Relaxed structures from a DFT study of the reaction Si-CH3 + HBr → Si-Br + CH4 of one molecule with one Si-CH3 bond in hydrogenated amorphous silicon carbonitride (SiCN:H) with 39% H (modelled as Si36N22C28H54)

They can include metastable forms, forms that only their symmetry keeps from distorting, and reference structures, such as a clean host or a free molecule. Many lattices were held, and may come from another functional. Learned potentials proposed many of the starting structures, and made any amorphous part.

A cell of the film with the gas or its products, at a minimum along the reaction's path (1 Br, 28 C, 55 H, 22 N and 36 Si atoms), relaxed in r2SCAN+rVV10:
142
Lattice="11.5256 -0.1591 -0.205 -0.1579 11.5632 0.3042 -0.2046 0.3051 11.4798" pbc="T T T"
H 11.397 3.213 0.102
H 10.472 8.812 0.236
C 5.909 3.651 0.258
C 0.554 6.738 0.256
Si 0.386 8.617 0.325
Si 5.924 1.802 0.376
C 5.482 7.431 0.377
H 8.09 0.854 0.551
H 4.924 4.03 0.563
H 5.271 6.41 0.732
H 1.536 6.47 0.661
Si 10.753 5.467 0.774
H 6.655 4.111 0.917
C 11.373 3.706 1.084
N 2.178 1.938 1.551
H 10.564 3.206 1.641
N 5.655 10.211 1.587
N 1.2 9.288 1.736
Si 2.897 9.537 1.723
H 2.491 4.475 1.763
N 5.612 1.318 1.983
H 8.96 6.072 1.988
Si 5.571 8.491 1.96
H 7.829 8.334 2.099
Si 1.462 3.469 2.16
N 9.961 6.08 2.193
H 9.963 8.928 2.168
H 3.559 7.223 2.314
H 5.004 2.039 2.372
N 3.307 11.026 2.583
H 1.446 6.193 2.665
C 3.846 8.209 2.728
Si 2.435 0.74 2.825
H 7.536 5.23 2.831
N 7.072 8.242 2.778
Si 5.041 11.271 2.763
H -0.019 0.365 2.871
H 4.613 4.673 3.079
C 10.409 8.798 3.161
H 6.667 2.612 3.292
Si 0.581 9.6 3.342
H 8.24 0.783 3.4
Si 10.228 6.993 3.638
H 9.006 3.365 3.66
C 0.685 11.468 3.684
H 9.825 9.43 3.833
N 3.287 1.61 4.11
C 1.171 3.797 4.102
Si 1.449 5.689 4.057
C 6.21 2.735 4.273
Si 7.866 5.383 4.275
Si 5.215 4.294 4.389
Si 7.563 8.408 4.417
Si 3.083 8.074 4.466
N 1.425 8.633 4.522
C 5.605 11.182 4.486
Si 4.969 1.307 4.649
C 9.003 3.829 4.664
C 8.697 6.977 4.687
H 0.521 11.621 4.762
Si 7.432 11.559 4.786
N 2.825 6.355 4.875
N 8.162 9.996 4.923
Si 10.951 4.264 4.979
N 6.288 5.505 5.005
C -0.062 6.283 4.963
Si 2.505 2.856 5.167
N 6.16 8.245 5.362
Si 7.62 2.748 5.548
C 3.978 3.935 5.7
H 9.045 6.896 5.725
Si 5.371 9.743 5.729
H 8.766 9.949 5.743
H 10.167 9.02 5.801
Si 0.684 7.793 5.899
C 3.706 9.075 5.926
N 7.724 1.002 5.951
H 2.94 9.844 6.004
Si 5.997 6.743 6.182
H 11.29 3.769 6.326
Si 3.316 5.494 6.339
H 2.3 11.276 6.314
C 4.837 1.259 6.432
C 10.923 8.707 6.512
H 0.945 1.808 6.924
C 1.995 2.129 6.909
Si 3.131 0.624 6.959
Si 5.005 3.035 6.981
N 4.483 6.576 6.993
Si 6.413 0.561 7.06
C 6.841 3.51 7.082
H 6.987 4.588 7.124
H -0.106 9.76 7.112
H 7.071 6.668 7.211
N 1.825 7.634 7.262
H 10.421 8.198 7.345
Si 3.539 7.984 7.414
C 6.021 10.313 7.375
N 2.279 4.906 7.613
H 6.912 9.735 7.655
H 9.583 2.706 7.827
H 7.234 3.101 8.012
H 1.299 7.555 8.13
H 1.841 5.599 8.206
Si 2.507 3.33 8.317
N 4.205 2.964 8.521
H 10.578 4.001 8.539
N 6.309 1.172 8.707
C 10.175 2.998 8.696
H 10.994 2.285 8.811
Si 4.852 10.155 8.804
C 3.409 11.424 8.895
N 4.096 8.583 8.956
Si 4.591 1.405 9.178
H 1.044 8.731 9.516
H 9.545 2.976 9.588
H -0.168 9.999 9.575
Br 9.092 11.329 9.675
Si 7.165 0.334 9.925
H 9.534 5.399 9.999
C 0.718 9.606 10.085
C 2.029 3.352 10.172
Si 2.147 10.796 10.244
H 0.953 3.496 10.323
C 5.934 10.417 10.316
H 2.509 4.299 10.48
N 1.597 0.584 10.74
H 5.886 4.288 10.71
H 0.39 6.758 10.671
H 2.864 7.13 10.696
Si 3.851 8.239 10.681
H 6.4 9.512 10.703
H 0.598 0.55 10.92
H 8.728 6.707 10.871
C 4.334 1.26 10.986
C 9.174 5.71 10.984
N 7.201 1.354 11.304
Si 2.502 1.909 11.346
H 8.375 5.015 11.268
H 6.248 7.657 11.349
C 3.229 9.843 11.423
Si 4.688 10.951 11.57

A cell of the film after the reaction, with the volatile product taken out (1 Br, 27 C, 51 H, 22 N and 36 Si atoms), relaxed in r2SCAN+rVV10:
137
Lattice="11.5256 -0.1591 -0.205 -0.1579 11.5632 0.3042 -0.2046 0.3051 11.4798" pbc="T T T"
H 11.431 3.209 0.117
H 10.483 8.809 0.233
C 5.848 3.677 0.274
C 0.562 6.728 0.252
Si 0.397 8.607 0.324
Si 5.894 1.828 0.389
C 5.512 7.441 0.379
H 8.107 0.973 0.531
H 4.858 4.041 0.581
H 5.312 6.417 0.732
H 1.544 6.462 0.658
Si 10.767 5.451 0.774
H 6.589 4.149 0.93
C 11.393 3.699 1.099
N 2.181 1.932 1.552
H 10.581 3.192 1.646
N 5.666 10.221 1.591
N 1.215 9.272 1.734
Si 2.912 9.53 1.722
H 2.509 4.465 1.791
N 5.585 1.331 1.992
H 8.965 6.076 1.977
Si 5.588 8.5 1.963
H 7.844 8.38 2.104
Si 1.473 3.461 2.178
N 9.966 6.08 2.181
H 9.981 8.917 2.164
H 3.584 7.219 2.317
H 4.96 2.038 2.381
N 3.312 11.018 2.588
H 1.453 6.184 2.671
C 3.864 8.207 2.73
Si 2.441 0.734 2.826
H 7.54 5.232 2.828
N 7.089 8.258 2.781
Si 5.043 11.275 2.767
H -0.013 0.356 2.869
H 4.615 4.676 3.086
C 10.424 8.79 3.158
H 6.669 2.616 3.292
Si 0.595 9.592 3.34
H 8.244 0.794 3.4
Si 10.237 6.987 3.633
H 9.015 3.369 3.661
C 0.691 11.461 3.682
H 9.84 9.424 3.829
N 3.294 1.61 4.108
C 1.178 3.793 4.121
Si 1.457 5.684 4.065
C 6.217 2.739 4.276
Si 7.871 5.386 4.272
Si 5.221 4.296 4.394
Si 7.578 8.415 4.421
Si 3.097 8.072 4.468
N 1.439 8.631 4.524
C 5.614 11.184 4.488
Si 4.977 1.312 4.649
C 9.008 3.833 4.664
C 8.706 6.977 4.684
H 0.525 11.61 4.76
Si 7.439 11.566 4.786
N 2.834 6.354 4.878
N 8.177 10.005 4.921
Si 10.949 4.266 4.999
N 6.294 5.509 5.005
C -0.055 6.28 4.967
Si 2.514 2.851 5.172
N 6.177 8.249 5.367
Si 7.628 2.752 5.551
C 3.986 3.935 5.706
H 9.056 6.889 5.721
Si 5.385 9.746 5.732
H 8.802 9.971 5.724
H 10.145 8.964 5.822
Si 0.697 7.793 5.901
C 3.721 9.074 5.929
N 7.729 1.008 5.951
H 2.954 9.842 6.006
Si 6.008 6.745 6.184
Si 3.324 5.494 6.342
H 2.313 11.269 6.311
C 4.841 1.263 6.432
H 11.252 3.783 6.367
C 10.929 8.693 6.519
H 0.95 1.796 6.914
C 2 2.119 6.903
Si 3.141 0.618 6.958
Si 5.012 3.037 6.99
N 4.495 6.575 6.997
Si 6.417 0.57 7.06
C 6.852 3.515 7.086
H 6.991 4.593 7.12
H -0.12 9.767 7.094
H 7.082 6.667 7.212
N 1.84 7.637 7.266
Si 3.556 7.986 7.42
H 10.462 8.183 7.371
C 6.038 10.32 7.377
N 2.279 4.903 7.608
H 6.934 9.747 7.652
H 7.258 3.112 8.014
H 1.315 7.543 8.133
H 1.816 5.588 8.19
Si 2.499 3.321 8.306
N 4.195 2.97 8.524
N 6.297 1.189 8.703
Si 4.877 10.162 8.811
C 3.419 11.419 8.896
N 4.124 8.586 8.96
Si 4.584 1.41 9.18
H 1.025 8.726 9.498
H -0.162 10.016 9.594
Br 9.149 11.602 9.651
Si 7.175 0.392 9.928
H 9.597 5.164 10.037
C 1.939 3.297 10.136
C 0.725 9.598 10.084
H 0.842 3.288 10.215
Si 2.161 10.78 10.244
C 5.974 10.445 10.32
H 2.264 4.296 10.48
H 5.817 4.314 10.724
H 8.808 6.601 10.703
H 0.399 6.75 10.667
H 2.894 7.126 10.701
Si 3.878 8.237 10.683
H 6.439 9.545 10.721
N 1.602 0.551 10.758
H 0.595 0.532 10.89
C 4.325 1.266 10.988
C 9.214 5.614 10.96
N 7.175 1.405 11.312
Si 2.485 1.895 11.344
H 8.382 4.987 11.301
H 6.28 7.68 11.354
C 3.253 9.84 11.421
Si 4.706 10.962 11.571

A cell of the film after the gas was taken out (28 C, 54 H, 22 N and 36 Si atoms), relaxed in r2SCAN+rVV10:
140
Lattice="11.5256 -0.1591 -0.205 -0.1579 11.5632 0.3042 -0.2046 0.3051 11.4798" pbc="T T T"
C 0.585 6.898 0.219
H 10.502 8.97 0.214
H -0.051 3.528 0.294
C 5.891 3.816 0.258
Si 0.421 8.776 0.296
Si 5.942 1.965 0.363
C 5.526 7.583 0.35
H 8.154 1.142 0.494
H 4.899 4.177 0.564
H 1.569 6.634 0.622
Si 10.799 5.61 0.745
H 5.32 6.561 0.704
H 6.627 4.288 0.92
C 11.434 3.86 1.07
N 2.214 2.087 1.53
H 10.62 3.355 1.617
N 5.69 10.363 1.567
N 1.237 9.438 1.706
Si 2.937 9.686 1.694
H 2.548 4.62 1.776
Si 5.608 8.643 1.932
N 5.62 1.476 1.969
H 8.993 6.17 1.977
H 7.865 8.446 2.072
H 10.017 9.053 2.121
Si 1.51 3.617 2.156
N 9.997 6.23 2.155
H 4.986 2.183 2.346
H 3.598 7.369 2.287
H 1.474 6.335 2.647
N 3.34 11.169 2.566
C 3.883 8.356 2.7
Si 5.073 11.422 2.74
Si 2.472 0.887 2.804
H 7.577 5.378 2.814
N 7.105 8.383 2.752
H 0.014 0.516 2.855
H 4.655 4.822 3.062
C 10.449 8.941 3.122
H 6.702 2.761 3.269
Si 0.62 9.748 3.315
H 8.278 0.936 3.383
H 9.048 3.519 3.641
Si 10.265 7.139 3.606
C 0.719 11.616 3.663
H 9.846 9.573 3.777
Si 1.483 5.837 4.042
N 3.325 1.762 4.085
C 1.207 3.946 4.1
C 6.253 2.885 4.254
Si 7.904 5.533 4.259
H 0.717 0.2 4.438
Si 5.256 4.442 4.372
Si 3.123 8.222 4.439
Si 7.597 8.556 4.388
Si 7.627 0.145 4.462
N 1.465 8.781 4.493
C 5.643 11.332 4.463
Si 5.008 1.46 4.623
C 9.041 3.98 4.646
C 8.736 7.129 4.659
C -0.029 6.436 4.945
N 2.863 6.504 4.852
N 8.201 10.144 4.892
Si 10.98 4.418 4.978
N 6.328 5.655 4.989
Si 2.546 3.003 5.149
N 6.199 8.396 5.338
Si 7.662 2.895 5.53
C 4.02 4.085 5.682
H 9.093 7.057 5.695
H 10.327 9.335 5.711
Si 5.408 9.894 5.705
H 8.809 10.082 5.707
N 7.765 1.148 5.936
Si 0.723 7.951 5.874
C 3.743 9.224 5.901
H 2.979 9.994 5.976
Si 6.034 6.896 6.161
H 11.287 3.94 6.348
Si 3.355 5.644 6.317
H 2.342 11.424 6.288
C 4.872 1.412 6.406
C 10.978 8.905 6.466
Si 3.173 0.77 6.936
H 0.983 1.95 6.894
C 2.033 2.272 6.882
Si 6.443 0.716 7.042
Si 5.045 3.184 6.967
N 4.521 6.728 6.972
C 6.886 3.661 7.063
H 7.027 4.74 7.096
H 7.109 6.824 7.19
N 1.863 7.786 7.24
H 10.362 8.401 7.221
H -0.008 9.884 7.159
C 6.061 10.465 7.349
Si 3.579 8.138 7.393
N 2.313 5.053 7.586
H 6.95 9.881 7.624
H 7.283 3.257 7.995
H 1.341 7.682 8.108
H 1.862 5.74 8.174
Si 2.54 3.472 8.285
N 4.234 3.116 8.502
N 6.335 1.327 8.679
Si 4.905 10.312 8.791
H 8.961 11.122 8.84
N 4.142 8.737 8.932
C 3.448 11.572 8.872
H 9.572 1.12 9.245
Si 4.632 1.555 9.158
C 9.033 0.183 9.432
H 0.945 8.936 9.426
H -0.16 10.287 9.62
Si 7.262 0.515 9.886
H 9.625 5.303 10.014
C 1.988 3.458 10.117
C 0.719 9.797 10.059
H 0.892 3.465 10.205
Si 2.192 10.94 10.218
C 5.997 10.589 10.293
H 2.327 4.454 10.456
H 0.419 6.921 10.634
H 9.375 11.215 10.557
N 1.638 0.714 10.734
H 5.863 4.462 10.712
H 8.834 6.744 10.668
H 2.908 7.281 10.669
Si 3.896 8.39 10.655
H 6.454 9.68 10.684
H 0.635 0.691 10.884
C 9.245 5.761 10.935
C 4.362 1.415 10.965
N 7.208 1.538 11.283
Si 2.531 2.052 11.322
H 8.416 5.136 11.285
H 6.293 7.817 11.324
C 3.275 9.993 11.396
Si 4.742 11.107 11.541

A cell of the film with the gas or its products, at a minimum along the reaction's path (1 Br, 28 C, 55 H, 22 N and 36 Si atoms), relaxed in r2SCAN+rVV10:
142
Lattice="11.2505 -0.0813 -0.3651 -0.0861 11.3931 0.3412 -0.3669 0.3356 11.7494" pbc="T T T"
Si 7.034 0.348 -0.137
C 9.559 3.874 -0.064
H 9.305 2.803 -0.049
Si 10.947 8.019 0.08
H 3.549 0.788 0.184
H 6.016 1.354 0.266
H 0.158 5.87 0.254
Si 3.974 6.312 0.295
Si 2.503 8.672 0.31
Si 5.409 8.971 0.327
H 9.225 9.559 0.379
N 9.447 8.608 0.645
N 0.968 9.26 0.821
Si 8.134 7.476 0.886
H 9.763 4.214 0.954
N 2.594 7.097 0.992
N -0.029 6.461 1.064
N 3.901 9.406 1.123
H 6.008 5.203 1.189
C 6.591 8.309 1.598
H 8.861 11.045 1.603
C 5.145 5.694 1.651
H 8.253 3.155 1.839
C 7.79 11.225 1.757
H 9.658 6.206 1.998
H 7.821 0.685 2.101
Si 1.335 6.686 2.103
H 4.595 4.912 2.193
N 8.719 6.539 2.238
Si 0.909 9.541 2.515
Br 7.157 3.1 2.749
Si 7.097 9.761 2.705
H -0.083 10.608 2.747
Si 5.717 7.071 2.806
H 9.315 9.311 2.757
Si 3.931 9.304 2.899
H 11.079 4.605 2.985
N 0.526 7.95 3.074
H 1.997 1.116 3.237
N 2.133 5.672 3.219
N 2.389 9.92 3.347
H 5.289 11.348 3.297
H 4.119 2.953 3.361
H 9.679 1.024 3.514
H 9.44 4.266 3.513
C 5.434 10.276 3.504
H 1.772 4.806 3.614
N 4.202 7.658 3.56
C 8.622 9.189 3.609
C 10.492 4.209 3.812
Si 8.574 7.325 3.811
H 10.738 3.153 3.936
N 6.893 6.947 4.106
C 1.836 0.898 4.297
H 5.224 2.007 4.392
C 4.389 2.72 4.4
Si 3.047 6.603 4.399
C 9.348 0.614 4.474
H 0.826 1.25 4.537
H 8.295 0.888 4.608
H 5.998 4.931 4.572
H 5.474 10.17 4.598
Si 0.305 7.979 4.786
Si 9.514 10.156 4.902
Si 1.786 10.489 4.889
H 6.509 6.917 5.046
C 10.012 6.964 5.076
H 9.913 1.117 5.27
Si 2.94 1.976 5.282
Si 4.932 4.266 5.321
C 0.077 9.807 5.283
Si 10.522 5.19 5.393
N 1.892 7.485 5.356
N 1.862 3.28 5.534
N 3.608 5.406 5.546
H 0.94 2.939 5.796
H 8.26 4.541 6.036
C 9.25 4.464 6.51
Si 2.286 4.634 6.473
H 7.898 9.26 6.52
C 8.979 9.475 6.57
C 2.422 9.995 6.572
H 6.387 2.949 6.724
H 9.453 3.397 6.691
N 0.735 5.289 6.711
H 5.012 10.732 6.679
N 3.514 1.36 6.837
Si 9.883 7.83 6.8
C 5.564 3.643 6.973
H 6.751 6.032 7.036
Si 2.108 8.097 6.951
Si 0.617 9.999 7.103
H 0.661 5.997 7.446
Si 3.712 11.008 7.366
H 8.904 0.566 7.529
H 4.249 7.463 7.601
Si 4.201 2.682 7.821
C 0.417 8.236 7.766
H 6.397 8.349 7.913
Si 6.333 4.989 8.032
C 3.009 4.141 8.117
N 9.015 7.016 8.107
Si 9.298 10.556 8.054
Si 9.23 5.27 8.184
C 3.306 7.429 8.168
H 6.395 11.152 8.394
H 2.129 3.795 8.686
C -0.081 10.685 8.7
H 0.328 0.249 8.782
N 6.041 8.564 8.845
H 10.52 4.967 8.878
H 6.034 1.756 8.976
H 7.978 3.416 9.046
Si 3.581 5.695 9.039
N 3.806 10.452 9.009
C 7.808 4.503 9.068
N 5.318 5.806 9.175
C 4.982 1.85 9.271
Si 6.607 10.12 9.438
Si 3.494 8.755 9.517
Si 0.441 8.972 9.482
C 8.42 9.778 9.501
Si 8.855 7.925 9.627
Si 5.919 7.243 9.98
H 4.965 2.545 10.121
N 10.524 8.134 10.141
Si 4.237 11.612 10.243
N 1.963 8.951 10.33
H 8.932 10.264 10.338
H 2.478 1.699 10.412
H 7.634 1.369 10.7
Si 7.753 5.076 10.841
H 1.859 5.418 10.829
C 2.957 5.415 10.79
C 7.631 6.983 10.848
C 2.869 0.811 10.932
C 4.507 7.946 10.949
H 3.276 4.383 10.998
C 5.719 10.705 11.023
H 10.122 4.292 11.114
H 1.953 11.506 11.381
H 6.539 4.544 11.515

A cell of the film with the gas or its products, at a minimum along the reaction's path (1 Br, 28 C, 55 H, 22 N and 36 Si atoms), relaxed in r2SCAN+rVV10:
142
Lattice="11.2505 -0.0813 -0.3651 -0.0861 11.3931 0.3412 -0.3669 0.3356 11.7494" pbc="T T T"
Si 6.914 0.405 -0.14
Si 10.81 8.042 0.087
H 3.42 0.767 0.199
H 5.909 1.443 0.222
Br 9.391 3.645 0.24
H -0.039 5.859 0.282
Si 3.855 6.336 0.297
Si 2.367 8.693 0.314
Si 5.274 9.014 0.329
H 1.225 3.352 0.381
H 9.096 9.604 0.407
N 9.308 8.641 0.643
N 11.077 6.411 0.706
N 0.834 9.282 0.825
Si 7.994 7.516 0.9
H 1.052 1.712 1.045
N 2.466 7.114 0.991
N 3.762 9.436 1.123
C 1.403 2.725 1.256
H 5.878 5.182 1.256
H 2.472 2.704 1.479
C 6.455 8.361 1.604
C 5.018 5.717 1.675
H 8.701 11.177 1.672
C 7.62 11.315 1.798
H 9.452 6.145 2.011
H 7.605 0.792 2.12
H 0.857 3.124 2.111
Si 1.195 6.706 2.099
H 4.427 4.975 2.234
N 8.554 6.573 2.25
H 11.032 10.554 2.38
Si 0.773 9.567 2.517
Si 6.953 9.814 2.72
Si 5.586 7.115 2.813
H 9.175 9.355 2.757
Si 3.791 9.335 2.898
H 10.829 4.635 2.966
N 0.394 7.976 3.076
H 1.859 1.123 3.24
N 1.988 5.701 3.226
H 4.018 2.989 3.33
N 2.251 9.949 3.348
H 5.134 11.379 3.333
H 9.534 1.058 3.509
H 9.238 4.189 3.547
C 5.286 10.305 3.521
H 1.642 4.822 3.607
N 4.064 7.692 3.553
C 8.485 9.229 3.611
C 10.301 4.21 3.822
Si 8.433 7.363 3.82
H 10.623 3.173 3.936
N 6.749 7.002 4.125
C 1.715 0.918 4.303
H 5.157 2.057 4.332
C 4.295 2.738 4.362
Si 2.917 6.632 4.39
C 9.204 0.651 4.471
H 5.925 4.912 4.527
H 8.145 0.91 4.603
H 0.713 1.282 4.556
H 5.317 10.18 4.613
Si 0.173 8.001 4.787
Si 9.381 10.191 4.906
Si 1.654 10.513 4.894
H 6.357 6.995 5.061
C 9.875 6.987 5.08
H 9.76 1.164 5.265
Si 2.847 1.996 5.252
Si 4.834 4.284 5.283
C -0.057 9.833 5.287
Si 10.381 5.207 5.394
N 1.764 7.511 5.358
N 1.775 3.31 5.493
N 3.513 5.435 5.518
H 0.851 2.968 5.749
H 8.151 4.531 6.101
Si 2.181 4.661 6.442
H 7.764 9.29 6.523
C 9.15 4.483 6.559
C 8.846 9.503 6.574
C 2.29 10.023 6.577
H 6.276 2.979 6.719
H 9.382 3.423 6.746
N 0.619 5.3 6.678
H 4.886 10.74 6.681
N 3.409 1.389 6.817
Si 9.751 7.855 6.804
C 5.45 3.676 6.951
H 6.649 6.065 7.008
Si 1.976 8.126 6.952
Si 0.484 10.026 7.106
H 0.545 5.995 7.427
Si 3.587 11.035 7.363
H 8.773 0.593 7.532
H 4.121 7.514 7.598
Si 4.085 2.715 7.801
C 0.285 8.26 7.768
H 6.281 8.405 7.913
Si 6.212 5.032 8.001
C 2.894 4.177 8.094
N 8.884 7.045 8.118
Si 9.166 10.584 8.058
Si 9.12 5.303 8.225
C 3.179 7.467 8.166
H 6.273 11.202 8.406
H 2.013 3.832 8.661
C -0.212 10.71 8.703
H 0.196 0.274 8.785
N 5.918 8.616 8.843
H 5.911 1.8 8.983
H 10.393 5.012 8.952
Si 3.461 5.731 9.022
N 3.676 10.487 9.009
H 7.835 3.449 9.065
C 7.669 4.535 9.07
N 5.202 5.857 9.145
C 4.853 1.89 9.261
Si 3.356 8.792 9.519
Si 0.306 8.998 9.485
C 8.291 9.81 9.511
Si 6.481 10.169 9.45
Si 8.725 7.957 9.633
Si 4.196 0.258 9.897
Si 5.778 7.296 9.966
H 4.819 2.586 10.11
N 10.39 8.163 10.146
N 1.828 8.98 10.332
H 8.81 10.295 10.344
H 2.367 1.751 10.451
H 7.54 1.365 10.689
Si 7.473 5.122 10.812
C 2.849 5.449 10.775
H 1.751 5.463 10.813
C 2.746 0.838 10.932
C 7.487 7.013 10.857
H 3.152 4.411 10.981
C 4.377 7.984 10.95
C 5.588 10.751 11.033
H 1.821 11.538 11.348
H 6.245 4.605 11.451

A cell of the film after the reaction, with the volatile product taken out (1 Br, 27 C, 51 H, 22 N and 36 Si atoms), relaxed in r2SCAN+rVV10:
137
Lattice="11.2505 -0.0813 -0.3651 -0.0861 11.3931 0.3412 -0.3669 0.3356 11.7494" pbc="T T T"
Si 6.91 0.405 -0.14
Si 10.81 8.047 0.085
H 3.406 0.797 0.193
H 5.906 1.442 0.223
Br 9.484 3.639 0.188
H -0.035 5.867 0.28
Si 3.853 6.335 0.302
Si 2.368 8.695 0.314
Si 5.274 9.013 0.331
H 9.094 9.607 0.409
N 9.308 8.645 0.642
N 11.078 6.418 0.704
N 0.835 9.284 0.824
Si 7.997 7.517 0.9
N 2.466 7.117 0.994
N 3.762 9.438 1.123
H 5.882 5.188 1.25
C 6.456 8.36 1.604
C 5.021 5.717 1.676
H 8.7 11.179 1.671
C 7.618 11.317 1.798
H 9.455 6.145 2.012
H 7.604 0.793 2.121
Si 1.193 6.71 2.1
H 4.437 4.971 2.235
N 8.556 6.573 2.25
H 11.031 10.555 2.381
Si 0.773 9.57 2.516
Si 6.954 9.815 2.719
Si 5.588 7.115 2.813
H 9.176 9.357 2.756
Si 3.791 9.335 2.898
H 10.837 4.618 2.957
N 0.394 7.98 3.076
H 1.84 1.139 3.23
N 1.985 5.699 3.222
H 4.013 2.993 3.328
N 2.252 9.951 3.348
H 5.133 11.378 3.335
H 9.527 1.061 3.511
H 9.243 4.187 3.539
C 5.286 10.304 3.522
H 1.625 4.83 3.613
N 4.063 7.691 3.552
C 8.485 9.231 3.61
C 10.306 4.206 3.816
Si 8.435 7.365 3.819
H 10.623 3.168 3.94
N 6.751 7.003 4.125
C 1.708 0.925 4.295
H 5.152 2.06 4.328
C 4.292 2.741 4.36
Si 2.916 6.631 4.389
C 9.199 0.651 4.473
H 5.925 4.914 4.531
H 8.14 0.909 4.608
H 0.708 1.285 4.563
H 5.318 10.177 4.614
Si 0.173 8.004 4.787
Si 9.38 10.192 4.906
Si 1.653 10.518 4.89
H 6.359 6.996 5.062
C 9.877 6.989 5.078
Si 2.846 1.999 5.25
H 9.756 1.165 5.267
Si 4.832 4.285 5.285
C -0.057 9.837 5.286
Si 10.382 5.208 5.387
N 1.764 7.511 5.357
N 1.773 3.31 5.497
N 3.511 5.435 5.519
H 0.85 2.969 5.755
H 8.144 4.543 6.087
Si 2.179 4.663 6.444
C 9.142 4.488 6.546
H 7.764 9.289 6.522
C 8.846 9.504 6.573
C 2.29 10.025 6.574
H 6.272 2.979 6.722
H 9.367 3.426 6.732
N 0.616 5.301 6.676
H 4.886 10.74 6.684
N 3.406 1.389 6.814
Si 9.752 7.857 6.802
C 5.446 3.676 6.954
H 6.636 6.071 7.021
Si 1.977 8.126 6.951
Si 0.485 10.027 7.105
H 0.54 5.998 7.422
Si 3.587 11.035 7.363
H 8.771 0.593 7.532
H 4.121 7.503 7.604
Si 4.081 2.714 7.801
C 0.286 8.262 7.767
H 6.282 8.397 7.92
Si 6.207 5.03 8.009
C 2.889 4.176 8.097
N 8.883 7.047 8.114
Si 9.165 10.584 8.058
Si 9.119 5.304 8.213
C 3.177 7.463 8.171
H 6.268 11.195 8.405
H 2.006 3.828 8.66
C -0.213 10.711 8.702
H 0.194 0.275 8.785
N 5.916 8.608 8.849
H 10.395 5.012 8.931
H 5.905 1.795 8.981
Si 3.454 5.725 9.033
N 3.674 10.487 9.011
H 7.841 3.449 9.059
C 7.673 4.535 9.068
N 5.197 5.846 9.16
C 4.848 1.889 9.261
Si 3.357 8.79 9.521
Si 0.307 8.999 9.484
C 8.288 9.81 9.51
Si 6.477 10.165 9.451
Si 8.726 7.957 9.631
Si 4.19 0.259 9.901
Si 5.779 7.288 9.973
H 4.818 2.587 10.108
N 10.389 8.166 10.144
N 1.829 8.98 10.333
H 8.807 10.294 10.344
H 2.35 1.746 10.43
H 7.536 1.368 10.69
Si 7.511 5.116 10.815
H 1.75 5.423 10.841
C 2.848 5.436 10.79
C 2.734 0.846 10.931
C 7.494 7.008 10.859
H 3.178 4.405 10.993
C 4.377 7.981 10.954
C 5.584 10.751 11.033
H 1.815 11.541 11.358
H 6.313 4.579 11.491
